Relaxed structures: amorphous As33Sb18S49

A learned potential made each cell by melting and quenching, and set its density. DFT then relaxed only the atoms.

A cell of the glass (As26S39Sb14), relaxed in r2SCAN-D3:
79
Lattice="13.0426 0 0 0 13.0426 0 0 0 13.0426" pbc="T T T"
S 4.911 10.554 0.133
As 3.176 1.141 0.187
Sb 2.998 8.692 0.226
Sb 12.348 8.438 0.285
As 8.185 11.067 0.447
As 1.812 12.148 0.506
As 5.499 6.621 0.708
S 9.468 3.505 0.985
As 13.007 0.636 1.118
S 4.927 4.45 1.105
S 10.324 11.101 1.309
Sb 9.853 0.493 1.703
S 10.993 6.91 1.657
S 4.144 7.611 2.22
Sb 9.02 8.201 2.202
S 0.539 9.334 2.248
As 1.984 1.415 2.313
S 12.669 4.152 2.436
Sb 5.807 0.047 2.53
S 7.796 6.068 2.677
As 1.828 3.853 2.824
As 9.403 4.536 3.044
Sb 1.187 7.229 3.389
S 4.811 1.93 3.573
S 8.237 12.817 3.633
S 4.775 11.451 4.015
S 7.909 3.424 4.289
S 11.221 1.57 4.434
S 9.396 8.659 4.58
Sb 12.107 3.977 4.84
Sb 6.987 8.464 4.98
S 1.503 3.545 5.052
S 12.421 7.094 5.126
S 2.48 8.387 5.135
S 1.74 12.886 5.247
Sb 8.973 1.475 5.353
Sb 4.155 0.189 5.643
S 12.222 11.219 5.772
Sb 4.885 4.09 6.546
As 7.392 6.378 6.635
S 7.128 10.277 6.619
As 0.855 7.878 6.658
As 0.986 11.74 7.044
As 10.646 10.634 7.28
As 5.058 9.845 7.399
As 1.906 5.732 7.457
S 6.88 3.029 7.573
S 5.34 6.322 7.602
S 4.319 11.849 7.896
S 0.107 4.524 7.976
S 3.532 2.719 8.105
S 9.975 12.682 8.09
As 0.18 0.703 8.398
As 8.673 7.562 8.385
Sb 10.049 5.344 9.045
S 11.959 10.318 9.119
Sb 5.523 2.045 9.384
S 2.204 6.669 9.515
As 11.557 12.491 9.735
As 5.877 9.519 9.787
S 7.593 10.935 9.784
As 2.077 0.412 9.97
As 7.019 7.291 10.175
S 11.448 6.823 10.365
Sb 0.414 5.362 10.529
S 2.508 10.009 10.632
S 8.951 3.845 10.723
S 5.174 4.013 10.803
As 4.457 11.15 11.129
As 9.08 10.205 11.315
As 1.041 11.626 11.275
As 1.772 2.285 11.534
S 8.306 8.124 11.818
S 4.313 7.139 11.887
S 12.749 1.985 12.378
As 8.249 4.842 12.61
As 6.217 3.335 12.688
S 8.217 0.214 12.893
S 0.984 6.742 12.874

A cell of the glass (As27S40Sb15), relaxed in r2SCAN-D3:
82
Lattice="13.2092 0 0 0 13.2092 0 0 0 13.2092" pbc="T T T"
As 9.271 9.654 0.022
S 10.325 1.498 0.094
As 12.286 11.954 0.112
Sb 1.123 8.979 0.306
S 6.179 1.323 0.376
S 8.03 4.727 0.487
Sb 11.687 6.282 0.617
Sb 4.073 2.516 0.885
As 5.933 5.645 0.895
S 12.17 3.926 1.151
Sb 6.213 9.107 1.528
S 8.573 8.183 1.726
As 10.756 10.761 1.664
As 9.232 12.677 1.935
Sb 1.617 5.455 2.027
S 2.57 11.927 2.144
S 3.375 7.168 2.491
S 12.896 6.87 2.678
S 8.107 2.105 3.3
S 5.26 3.777 3.396
As 10.792 0.522 3.635
Sb 7.824 4.616 3.63
As 7.738 11.583 3.577
S 12.562 12.248 3.623
As 5.727 13.082 3.568
Sb 1.46 0.306 3.684
S 10.376 4.567 3.998
Sb 3.944 11.08 4.047
S 6.356 7.932 4.105
S 1.97 4.491 4.296
Sb 8.675 8.483 4.348
Sb 4.152 5.724 4.367
As 10.403 6.434 5.214
As 9.32 12.54 5.3
As 8.216 1.531 5.45
S 2.485 12.318 5.593
S 0.662 8.563 5.714
As 5.8 0.771 5.842
S 7.22 4.694 6.042
Sb 12.176 10.439 6.373
As 0.059 5.395 6.598
Sb 10.295 3.065 6.683
S 11.742 0.208 7.007
S 1.954 2.311 6.967
As 3.72 3.641 6.958
S 6.179 12.08 7.022
As 9.076 5.482 7.121
As 2.348 8.535 7.127
S 10.204 9.181 7.285
As 2.325 5.893 7.482
S 12.089 6.234 8.345
S 0.148 10.945 8.428
As 12.494 4.055 8.481
As 10.299 0.005 8.638
S 9.133 1.984 8.596
As 4.713 12.552 8.701
S 4.315 3.087 9.048
As 0.981 8.987 9.196
As 2.338 1.986 9.266
S 4.444 10.372 9.304
S 2.157 5.849 9.697
Sb 9.982 9.571 9.719
S 7.665 8.755 9.797
S 7.484 5.345 10.13
S 6.201 0.124 10.229
S 11.832 0.419 10.321
As 1.086 3.968 10.253
As 2.479 10.594 10.439
S 10.583 7.392 10.614
As 8.368 7.151 11.243
S 10.642 4.291 11.29
Sb 8.25 3.508 11.553
As 10.47 12.879 11.923
S 12.717 10.137 12.025
S 3.016 1.361 12.07
S 3.15 9.248 12.13
Sb 4.874 12.926 12.261
As 11.944 2.816 12.385
S 0.568 6.77 12.53
S 4.545 4.512 12.741
S 5.814 7.518 12.852
S 7.369 10.791 13.149

A cell of the glass (As26S39Sb14), relaxed in r2SCAN-D3:
79
Lattice="13.0426 0 0 0 13.0426 0 0 0 13.0426" pbc="T T T"
As 10.03 11.709 0.253
As 12.368 5.565 0.603
S 7.671 8.164 0.629
As 10.906 9.466 0.953
S 12.845 3.42 1.278
Sb 3.137 10.273 1.252
S 11.354 0.046 1.446
S 7.306 4.8 1.384
Sb 6.195 2.625 1.648
Sb 6.638 11.931 1.701
S 3.808 3.16 1.894
S 10.66 6.008 2.042
S 2.438 8.096 2.125
Sb 9.428 3.925 2.312
S 5.248 10.145 2.573
As 4.262 6.889 2.744
As 1.976 12.217 2.777
S 8.521 11.196 3.09
As 12.931 10.995 3.176
Sb 9.949 0.188 3.483
As 2.403 5.603 3.804
As 3.522 3.399 4.132
As 1.309 2.199 4.511
As 8.079 6.479 4.461
As 11.884 8.123 4.531
S 9.068 4.456 4.697
S 12.738 3.814 4.816
S 0.581 9.569 4.779
S 11.753 12.203 4.76
As 5.481 12.942 4.771
S 6.07 5.547 5.066
As 4.78 7.457 5.166
Sb 2.891 12.463 5.281
As 6.529 1.923 5.829
S 2.837 6.537 5.823
S 3.635 10.163 5.818
As 5.854 10.676 5.819
Sb 9.89 9.501 5.89
S 12.373 6.818 6.252
S 8.688 7.363 6.436
Sb 8.534 0.335 6.648
S 1.781 2.324 6.747
As 13.039 3.718 7.075
As 11.714 1.586 7.163
S 9.62 2.233 7.749
S 5.785 2.747 7.797
Sb 0.164 8.545 7.807
Sb 7.105 4.872 8.004
S 10.997 9.687 8.02
S 4.333 0.014 8.167
S 5.093 6.147 8.493
Sb 5.757 11.068 8.486
As 0.996 12.5 8.567
S 7.925 12.201 8.715
S 12.328 0.78 9.191
S 7.387 8.279 9.574
S 2.582 2.757 9.717
As 2.029 6.174 9.698
S 12.94 6.989 9.68
S 0.823 10.68 9.934
Sb 2.961 0.357 10.137
S 3.082 8.109 10.176
S 7.705 4.645 10.445
Sb 7.56 2.246 10.749
As 8.725 9.637 10.693
Sb 5.381 7.186 10.751
As 11.082 3.004 11.178
S 11.061 11.869 11.348
S 11.209 5.135 11.753
As 2.223 3.18 11.895
S 2.115 5.419 11.887
S 5.093 9.786 11.875
As 0.144 11.461 11.972
S 5.694 1.983 12.373
S 9.383 2.117 12.441
As 9.577 8.037 12.428
As 13.024 2.17 12.479
As 7.074 10.073 12.636
S 12.915 9.403 12.949

A cell of the glass (As27S40Sb15), relaxed in r2SCAN-D3:
82
Lattice="13.2092 0 0 0 13.2092 0 0 0 13.2092" pbc="T T T"
As 2.944 12.594 0.01
S 0.733 1.923 0.085
S 3.118 5.552 0.189
S 11.367 6.597 0.582
As 0.083 7.696 0.656
As 0.55 12.955 0.736
Sb 9.944 8.91 0.759
S 8.998 11.447 1.019
S 6.344 6.695 1.515
Sb 5.049 9.844 1.478
As 12.341 9.886 1.465
As 9.506 4.311 1.981
As 6.177 13.148 2.006
S 10.972 0.919 2.135
As 2.638 8.861 2.122
As 3.909 12.172 2.213
As 8.979 1.906 2.427
Sb 3.418 6.315 2.526
S 5.671 2.096 2.571
S 0.783 13.164 3.041
S 1.014 5.882 3.104
As 12.76 1.875 3.2
S 2.943 3.333 3.482
S 11.958 9.138 3.533
S 11.011 4.474 3.641
As 7.707 5.053 3.615
S 8.454 7.223 3.874
Sb 5.33 9.273 4.306
S 2.891 9.185 4.398
Sb 4.32 1.632 4.596
S 8.854 1.949 4.684
As 1.338 4.359 4.727
As 9.449 4.088 5.216
Sb 12.867 10.724 5.218
S 5.319 11.632 5.16
As 11.982 1.561 5.557
Sb 7.659 11.889 5.687
S 11.349 12.653 5.695
S 5.65 3.185 6.02
As 8.761 7.13 6.105
S 2.744 5.396 6.212
S 12.337 6.164 6.202
S 10.893 9.62 6.364
S 1.811 12.924 6.363
S 6.89 5.97 6.484
As 0.915 1.731 6.85
As 7.802 9.402 6.96
Sb 1.155 6.719 7.509
S 5.757 8.716 7.676
As 11.71 4.675 7.812
S 7.276 12.871 7.874
As 3.2 12.719 8.121
S 2.918 10.484 8.252
Sb 5.495 2.64 8.388
As 11.239 9.023 8.493
Sb 9.603 12.352 8.749
S 13.016 1.26 8.765
S 7.924 3.407 8.803
S 10.127 6.022 8.815
Sb 7.038 5.876 8.974
S 0.333 5.034 9.139
S 4.791 4.853 9.208
As 8.901 9.71 9.167
As 4.846 10.037 9.318
S 12.313 10.939 9.255
Sb 1.486 0.159 10.148
As 3.746 8.055 10.391
S 3.051 1.956 10.759
S 9.29 0.028 10.999
S 10.897 3.275 10.962
As 10.81 5.59 11.04
Sb 8.512 3.145 11.335
As 0.527 8.29 11.445
S 5.668 7.705 11.461
S 10.474 9.235 11.546
As 12.438 10.394 11.452
S 8.65 5.612 11.793
S 2.533 9.251 11.92
Sb 7.731 11.671 12.251
Sb 5.508 5.557 12.838
S 6.297 0.362 12.993
As 2.994 1.883 13.037

A cell of the glass (As26S38Sb14), relaxed in r2SCAN-D3:
78
Lattice="12.9874 0 0 0 12.9874 0 0 0 12.9874" pbc="T T T"
S 8.795 1.098 0.117
S 9.837 6.881 0.069
Sb 12.812 5.687 0.212
As 12.413 12.068 0.505
As 2.915 11.181 0.726
S 6.629 11.452 0.846
S 1.839 4.518 0.993
Sb 7.01 9.019 0.997
As 10.72 8.7 1.085
As 8.795 12.06 1.24
S 11.475 4.168 1.709
As 1.384 12.822 1.837
S 6.933 3.132 2.118
S 8.998 9.208 2.472
S 11.991 7.782 2.708
Sb 9.278 2.263 2.93
Sb 5.457 1.131 3.006
S 6.016 8.229 3.1
S 0.63 11.128 3.157
S 8.383 12.94 3.336
S 3.788 2.869 3.526
As 3.867 8.861 3.504
As 12.402 4.75 3.701
As 6.765 4.657 3.815
As 10.492 6.41 3.811
As 11.991 12.485 3.974
As 4.905 10.964 4.47
S 8.645 3.821 4.795
As 11.467 2.727 4.919
S 2.935 5.745 5.046
As 0.402 1.175 5.07
S 3.174 12.213 5.207
S 6.198 1.407 5.284
As 5.08 3.389 5.307
As 3.895 7.684 5.725
S 10.578 7.461 5.826
Sb 8.283 8.559 5.936
As 11.324 11.094 5.979
S 1.997 8.825 6.187
Sb 1.259 4.748 6.632
S 5.47 10.265 6.559
S 7.039 6.615 6.731
S 10.309 12.924 6.843
S 11.405 3.27 7.075
Sb 3.03 10.802 7.236
S 2.327 2.618 7.313
S 0.091 11.244 7.362
Sb 9 5.194 7.495
Sb 12.518 0.832 7.63
S 7.569 3.273 8.145
S 9.062 9.333 8.173
S 1.545 5.823 8.831
S 4.792 1.197 8.87
As 3.848 3.266 8.92
Sb 8.04 11.475 8.913
S 3.987 8.066 8.994
As 12.304 5.708 9.42
S 9.16 5.832 9.957
S 6.075 10.776 10.18
S 12.264 7.821 10.283
Sb 6.039 8.334 10.332
Sb 7.622 3.354 10.566
As 6.032 1.166 10.729
As 1.651 10.596 10.71
S 5.85 5.047 10.795
Sb 9.834 8.012 10.763
As 2.657 8.249 10.829
S 9.706 11.38 10.795
Sb 10.177 0.766 11.033
As 2.556 2.669 10.996
S 12.363 4.275 11.191
S 3.105 12.068 11.623
S 12.492 0.516 11.738
As 2.757 4.953 11.967
S 4.456 8.396 12.256
As 4.471 2.083 12.44
As 5.029 4.51 12.821
As 0.83 10.007 12.965

A cell of the glass (As26S39Sb14), relaxed in r2SCAN-D3:
79
Lattice="13.0426 0 0 0 13.0426 0 0 0 13.0426" pbc="T T T"
S 12.143 5.522 0.009
S 4.544 11.12 0.106
Sb 8.372 4.825 0.459
As 2.381 11.388 0.628
As 4.527 5.362 0.725
S 11.966 9.031 0.939
S 8.776 10.876 1.163
As 12.765 2.331 1.407
S 6.525 6.131 1.531
S 2.517 8.094 1.461
As 9.028 0.053 1.633
S 2.965 2.002 1.654
Sb 12.443 6.941 2.061
As 5.365 11.66 2.197
As 7.102 9.877 2.254
S 8.739 3.351 2.563
S 9.979 6.691 2.636
S 10.905 0.109 2.916
S 12.479 3.77 3.155
Sb 4.217 8.199 3.29
As 2.95 0.831 3.63
S 3.914 10.676 3.615
Sb 6.454 3.719 3.706
S 0.76 0.373 3.949
S 11.248 9.808 4.162
Sb 9.895 4.858 4.28
As 7.499 10.536 4.642
S 2.884 2.769 4.797
S 6.644 1.605 4.916
As 9.857 12.815 4.89
S 2.721 7.426 4.978
As 9.334 8.901 5.028
Sb 0.459 2.506 5.165
S 7.563 5.283 5.2
S 6.321 8.873 5.667
S 10.288 1.757 5.92
As 11.607 11.235 5.872
Sb 4.052 5.403 6.238
Sb 2.477 9.931 6.648
As 5.081 12.39 6.629
S 2.81 12.443 6.71
Sb 7.957 1.979 6.993
S 1.719 5.182 7.021
As 9.945 9.891 7.224
S 8.042 12.539 7.233
S 11.357 8.118 7.569
Sb 5.23 9.932 7.66
As 9.849 6.409 7.798
S 4.629 3.592 8.02
S 4.875 6.978 8.03
S 1.423 1.883 8.56
As 5.401 0.732 8.673
As 6.709 5.834 8.725
S 8.169 7.624 8.718
S 1.396 9.36 8.818
Sb 2.5 4.027 9.081
Sb 9.437 12.335 9.313
Sb 2.934 0.152 9.484
S 11.933 4.007 9.543
S 8.445 1.424 10.12
As 10.312 5.534 10.074
As 2.884 9.544 10.478
S 7.689 11.156 10.488
As 6.659 0.13 10.794
Sb 11.952 7.566 10.836
S 10.66 9.681 10.808
S 6.522 6.114 11.002
As 12.501 2.596 11.231
S 2.639 7.38 11.214
S 3.663 1.369 11.574
As 5.3 4.31 11.654
S 1.38 10.717 11.755
As 10.234 8.415 12.623
S 6.84 3.048 12.737
S 10.339 0.313 12.84
As 0.756 3.984 12.895
As 4.091 7.667 12.907
As 2.035 0.808 13.005
As 10.715 2.558 12.986
